Relaxed structures from a DFT study of these cases:
- bulk polar (Pca21) Hf0.5Zr0.5O2; ordered alloy, stress-free
- bulk tetragonal MoSi2; stress-free
- a shorted capacitor of polar (Pca21) Hf0.5Zr0.5O2 (001) between Si-ended MoSi2(001) electrodes; 8 cation planes thick, ordered alloy, tetragonal MoSi2 strained to fit the film, abrupt single-domain model

They can include metastable forms, forms that only their symmetry keeps from distorting, and reference structures, such as a clean host or a free molecule. Many lattices were held, and may come from another functional. Learned potentials proposed many of the starting structures, and made any amorphous part.

A periodic stack of film and electrode (16 Hf, 15 Mo, 64 O, 30 Si and 16 Zr atoms), relaxed in r2SCAN+rVV10 with its third lattice vector free:
141
Lattice="5.2469 5.0351 0 -5.2438 5.0351 0 0.8326 3.0085 33.0076" pbc="T T T"
Zr 2.402 7.72 0.031
Zr 2.378 2.802 0.116
Hf 4.942 5.126 0.098
Hf -0.27 5.035 0.151
O 3.267 6.061 0.717
O 0.637 6.77 0.673
O 0.638 1.754 0.756
O -1.96 6.149 0.783
O -3.977 4.144 1.102
O -1.307 3.667 1.302
O 1.27 4.14 1.366
O -1.372 8.767 1.36
Hf 0.061 7.749 2.54
Hf 0.082 2.734 2.622
Zr -2.564 5.101 2.56
Zr 2.699 5.068 2.667
O -0.764 6.043 3.227
O -3.4 6.809 3.246
O 1.837 6.828 3.189
O 4.468 6.056 3.253
O 1.11 9.155 3.749
O -1.482 3.712 3.818
O 1.135 4.113 3.865
O -1.462 8.705 3.855
Hf -0.281 5.058 5.126
Zr 2.349 7.754 5.101
Hf -0.263 10.085 5.113
Zr 2.351 2.723 5.156
O -2.046 6.013 5.735
O 3.185 6.002 5.693
O 0.565 6.792 5.739
O 0.56 1.754 5.751
O 1.271 9.144 6.328
O -1.34 3.669 6.355
O 1.257 4.113 6.373
O -1.331 8.722 6.37
Hf 0.068 2.737 7.645
Zr -2.55 5.064 7.646
Hf 0.076 7.764 7.635
Zr 2.692 5.07 7.656
O 4.485 6.027 8.248
O -3.388 6.822 8.227
O 1.861 6.827 8.226
O -0.762 6.031 8.256
O -1.462 3.683 8.886
O 1.135 4.119 8.889
O -1.46 8.709 8.885
O 1.142 9.149 8.873
Hf -0.265 10.083 10.149
Hf -0.282 5.064 10.165
Zr -2.898 7.749 10.166
Zr 2.354 7.766 10.177
O 0.529 1.775 10.741
O -2.071 5.998 10.735
O 3.185 5.988 10.727
O 0.559 6.817 10.745
O -1.359 3.682 11.414
O 1.245 4.115 11.401
O -1.331 8.705 11.407
O 1.265 9.167 11.417
Zr 2.698 5.045 12.649
Hf 0.055 2.732 12.652
Zr -2.535 5.092 12.734
Hf 0.103 7.76 12.668
O -0.691 5.979 13.174
O 1.938 6.848 13.165
O -3.382 6.891 13.159
O 4.496 5.996 13.283
O -1.403 3.645 13.949
O 1.146 4.128 13.945
O -1.455 8.681 13.921
O 1.173 9.143 13.948
Zr 2.421 7.67 15.142
Zr -2.958 7.778 15.149
Hf -0.3 5.079 15.208
Hf -0.305 10.029 15.16
O -2.224 5.866 15.312
O 0.559 6.883 15.499
O 0.482 1.748 15.695
O 3.158 5.887 15.79
O -1.332 8.594 16.439
O -1.468 3.57 16.523
O 1.182 4.152 16.451
O 1.205 9.072 16.541
Zr -2.685 5.34 17.36
O -0.685 5.774 17.372
Hf 0.119 7.541 17.543
Hf 0.041 2.743 17.593
O -3.196 7.23 17.668
Zr 2.747 4.703 17.777
O 4.731 5.802 18.144
O 1.966 6.695 18.181
Si -1.23 8.051 19.839
Si -0.303 10.783 19.844
Si 0.887 4.04 19.871
Si -2.156 4.76 19.899
Si 2.053 6.928 19.872
Mo 4.104 7.873 21.119
Mo 0.89 8.915 21.125
Mo 2.974 4.901 21.161
Mo -0.134 5.951 21.185
Mo -3.273 6.893 21.153
Si 0.904 3.88 22.394
Si -2.224 4.9 22.385
Si 1.962 6.913 22.433
Si -1.215 7.925 22.403
Si -0.128 10.929 22.424
Si 3.015 4.893 23.719
Si -0.142 5.902 23.707
Si -3.283 6.907 23.7
Si 4.059 7.912 23.708
Si 0.904 8.923 23.711
Mo 0.887 3.875 25.005
Mo 1.96 6.915 25.005
Mo 3.025 9.937 24.999
Mo -0.124 10.917 25.048
Mo -1.195 7.932 25.054
Si 2.866 4.908 26.234
Si -0.122 5.883 26.303
Si -3.284 6.914 26.295
Si 4.047 7.93 26.303
Si 1.049 8.907 26.267
Si -1.223 7.809 27.57
Si -0.092 11.037 27.568
Si 0.932 3.873 27.679
Si 1.978 6.892 27.655
Si 3.002 9.96 27.662
O -0.724 9.44 28.154
Mo -0.154 5.895 28.844
Mo 4.066 7.924 28.828
Mo -3.301 6.911 28.895
Mo 1.091 8.918 29.058
Mo 2.792 4.921 29.21
Si 1.925 6.948 30.238
Si -1.27 7.65 30.299
Si -0.123 11.208 30.298
Si 0.874 3.83 30.437
Si 3.006 9.979 30.354
O 1.895 7.062 31.913
O -0.983 7.286 31.915
O -0.365 11.496 31.94
